Relaxed surfaces of LiSi2N3 (Imm2)

Miller indices refer to the conventional cell with roughly a = 3.0 Å, b = 9.1 Å, c = 4.2 Å. A slab's termination, or an adsorbate's site, needn't be the most stable one. Unless it was free, the lattice is the bulk crystal's, which may come from another functional.

A (100) slab (8 Li, 24 N and 16 Si atoms), relaxed in r2SCAN:
48
Lattice="4.331 0 0 0 9.0916 0 0 0 24.2888" pbc="T T F"
N 4.285 4.546 6.493
Li 4.152 0 6.941
N 3.158 1.875 7.077
N 3.158 7.216 7.077
Si 4.244 3.09 7.225
Si 4.244 6.001 7.225
N 1.406 0 8.323
Si 2.177 1.5 8.416
Si 2.177 7.592 8.416
Li 2.036 4.546 8.489
N 0.983 2.817 8.565
N 0.983 6.274 8.565
N 3.528 4.546 9.827
Li 0.047 0 9.876
N 3.09 1.723 9.965
Si 4.276 3.026 9.977
Si 4.276 6.066 9.977
N 3.09 7.369 9.965
N 1.335 0 11.416
Si 2.108 1.489 11.4
N 0.915 2.813 11.427
Li 2.167 4.546 11.395
N 0.915 6.279 11.427
Si 2.108 7.602 11.4
Li 0.002 0 12.893
N 3.08 1.733 12.862
Si 4.274 3.056 12.888
N 3.5 4.546 12.872
Si 4.274 6.035 12.888
N 3.08 7.359 12.862
Si 2.111 1.52 14.312
N 0.924 2.823 14.324
N 0.924 6.269 14.324
Si 2.111 7.572 14.312
Li 2.213 4.546 14.412
N 1.363 0 14.461
N 3.149 1.728 15.724
N 3.149 7.363 15.724
Li 4.202 0 15.8
Si 0.012 3.046 15.873
Si 0.012 6.045 15.873
N 3.572 4.546 15.966
Si 2.079 1.456 17.064
Si 2.079 7.636 17.064
N 0.993 2.671 17.211
N 0.993 6.421 17.211
Li 1.987 4.546 17.347
N 2.119 0 17.796

A (110) slab (10 Li, 30 N and 20 Si atoms), relaxed in r2SCAN with the first 22 atoms held:
60
Lattice="5.243 0 0 -1.6654 7.8886 0 0 0 27.9715" pbc="T T F"
Si 0.976 1.957 11.66
Si 2.764 5.901 11.66
N 2.602 2.528 12.061
N -0.852 6.473 12.061
Li 3.595 0.697 12.595
Li 0.141 4.642 12.595
N 0.384 1.157 13.128
N 2.173 5.101 13.128
Si 2.814 3.501 13.529
Si -0.64 7.445 13.529
N 4.421 3.601 13.986
N 0.967 7.545 13.986
Si 0.161 2.326 14.443
Si 1.95 6.271 14.443
N 1.787 2.898 14.843
N 3.576 6.842 14.843
Li 2.781 1.067 15.377
Li -0.674 5.011 15.377
N 4.812 1.526 15.911
N 1.358 5.47 15.911
Si 2 3.87 16.311
Si -1.454 7.814 16.311
Li 0.21 0.133 7.07
N 2.09 0.27 7.593
N 3.863 4.362 7.602
N 0.662 2.453 8.116
Si 4.376 2.938 8.162
N 2.76 6.79 8.299
Si 1.129 6.855 8.267
Si 1.786 1.432 8.786
Si 3.683 5.463 8.819
N 3.318 2.156 9.315
N 0.068 6.022 9.364
Li 1.051 4.189 9.651
Li 4.484 0.4 9.813
N 2.993 4.758 10.35
N 1.198 0.764 10.369
Si 3.597 3.149 10.754
Si 0.186 7.075 10.791
N -0.003 3.216 11.125
N 1.81 7.202 11.189
N 1.815 0.055 16.795
N 3.601 3.977 16.81
Si 4.598 2.684 17.211
Si 1.149 6.651 17.186
N 0.974 3.261 17.623
N 2.762 7.226 17.613
Li 3.705 5.442 18.186
Li 1.892 1.492 18.258
N 0.49 5.825 18.595
N 3.945 1.88 18.673
Si 4.552 0.262 19.184
Si 1.058 4.219 19.16
N 0.887 0.311 19.731
N 2.643 4.328 19.729
Si 0.431 7.138 19.734
Si 3.866 3.246 19.764
N 0.032 3.748 20.382
N 1.904 7.462 20.369
Li 2.805 5.84 20.972

A (112) slab (6 Li, 18 N and 12 Si atoms), relaxed in r2SCAN with the first 14 atoms held:
36
Lattice="5.243 0 0 -1.8252 6.4218 0 0 0 23.6881" pbc="T T F"
Si -1.009 5.87 9.823
Li 1.61 4.432 10.448
N 0.647 2.707 10.655
N 3.257 1.614 10.836
Si 4.284 3.053 10.97
N 1.039 0.004 11.492
Si 1.63 1.675 11.531
Li 4.25 0.237 12.157
N 1.462 4.934 12.364
N 4.071 3.84 12.545
Si -0.145 5.28 12.679
N 1.853 2.23 13.201
Si 2.445 3.902 13.24
Li -0.179 2.463 13.866
Li 4.959 0.135 7.009
N 2.493 4.756 7.261
N -0.155 3.638 7.459
Si 0.951 4.753 7.831
Si 3.496 3.598 8.046
N 2.844 2.044 8.112
Li 0.873 2.162 8.521
N 5.077 0.496 8.953
N 0.628 5.855 9.137
Si 3.446 0.922 9.187
N 3.644 4.229 9.831
N 4.119 0.779 14.147
N -0.348 6.041 14.277
Si 2.484 1.064 14.364
N 2.655 4.45 14.954
Si 3.271 6.124 15.029
Li 0.564 4.896 15.82
N 2.186 1.896 15.957
Si 3.221 3.271 16.083
N -0.357 3.128 16.268
Si 0.546 1.728 16.458
N 0.079 0.177 16.635

A (132) slab (7 Li, 21 N and 14 Si atoms), relaxed in r2SCAN with the first 18 atoms held:
42
Lattice="5.243 0 0 0.1597 7.273 0 0 0 23.5322" pbc="T T F"
N 0.813 2.937 10.048
Si 4.43 2.263 10.227
Si 1.026 4.687 10.249
N 4.653 0.504 10.276
Li 2.781 7.073 10.284
N 2.632 5.101 10.467
N 5.242 5.304 11.557
Si 3.615 4.63 11.736
Li 1.806 2.167 11.793
N 3.838 2.871 11.785
Si 0.211 7.053 11.758
N 1.658 0.195 11.976
N 4.267 0.398 13.066
Si 2.801 6.996 13.245
Si 4.48 2.147 13.267
Li 0.992 4.533 13.302
N 3.024 5.238 13.294
N 0.843 2.561 13.484
N 2.408 5.664 6.769
Li 4.516 2.288 7.212
N 1.141 3.112 7.28
N 4.263 0.297 7.397
Si 1.24 4.733 7.427
Si 2.869 7.082 7.448
N 1.606 0.619 8.484
Si 1.823 2.381 8.675
Si 5.4 7.196 8.704
Li 3.71 4.625 8.806
N 0.38 5.444 8.766
N 3.46 2.701 8.917
N 3.439 2.767 14.534
N 2.017 0.31 14.802
Si 1.818 2.081 14.805
Si 3.657 4.469 14.781
N 5.222 5.036 15.052
Li 0.191 7.014 15.153
Si 1.126 4.302 15.971
N 2.613 5.136 16.04
Si 3.042 6.836 16.143
N 1.215 2.693 16.282
N 4.199 0.147 16.8
Li 4.81 1.874 16.988
